Relaxed structures: Fm-3m ErAs(100) on Fm-3m HoAs(100)

1 cell of ErAs(100) on 1 of HoAs(100), with [01-1] along [011]; the film is strained by +0.4% and +0.4% in the plane and +0.1% along its normal. The learned potential PET-MAD placed the film on the substrate, for up to three pairs of terminations. DFT then relaxed up to 6 Å on each side of the interface, with the rest of the substrate held and the rest of the film rigid, and the same atoms of each slab alone.

The interface (9 As, 5 Er and 4 Ho atoms), relaxed in r2SCAN+rVV10:
18
Lattice="4.0753 0 0 0 4.0753 0 0 0 38.4" pbc="T T F"
As 4.074 0.005 7.541
Ho 2.035 2.044 7.685
Ho 4.075 0.004 10.487
As 2.035 2.042 10.516
As 0 0.004 13.378
Ho 2.038 2.041 13.39
Ho 0.001 0.003 16.266
As 2.039 2.041 16.271
As 0.003 0.003 19.143
Er 2.04 2.04 19.142
Er 0.004 0.002 22.008
As 2.041 2.04 22.007
As 0.004 0.002 24.871
Er 2.042 2.04 24.871
Er 0.002 0.004 27.79
As 2.038 2.042 27.758
Er 2.038 2.045 30.59
As 0.002 0.006 30.735

The slab of Fm-3m HoAs(100) alone (4 As and 4 Ho atoms), relaxed in r2SCAN+rVV10:
8
Lattice="4.0753 0 0 0 4.0753 0 0 0 22.4" pbc="T T F"
As 4.074 0.005 6.787
Ho 2.035 2.044 6.93
Ho 4.075 0.004 9.733
As 2.035 2.042 9.762
As 0.001 0.001 12.607
Ho 2.039 2.039 12.651
Ho 0.003 4.075 15.411
As 2.04 2.037 15.576

The strained slab of Fm-3m ErAs(100) alone (5 As and 5 Er atoms), relaxed in r2SCAN+rVV10:
10
Lattice="4.0753 0 0 0 4.0753 0 0 0 25.6" pbc="T T F"
As 0.012 4.074 7.012
Er 2.05 2.036 7.176
Er 0.012 4.074 9.921
As 2.05 2.036 9.954
Er 2.05 2.036 12.8
As 0.013 4.073 12.8
Er 0.011 0 15.72
As 2.047 2.038 15.687
Er 2.047 2.04 18.519
As 0.011 0.002 18.665
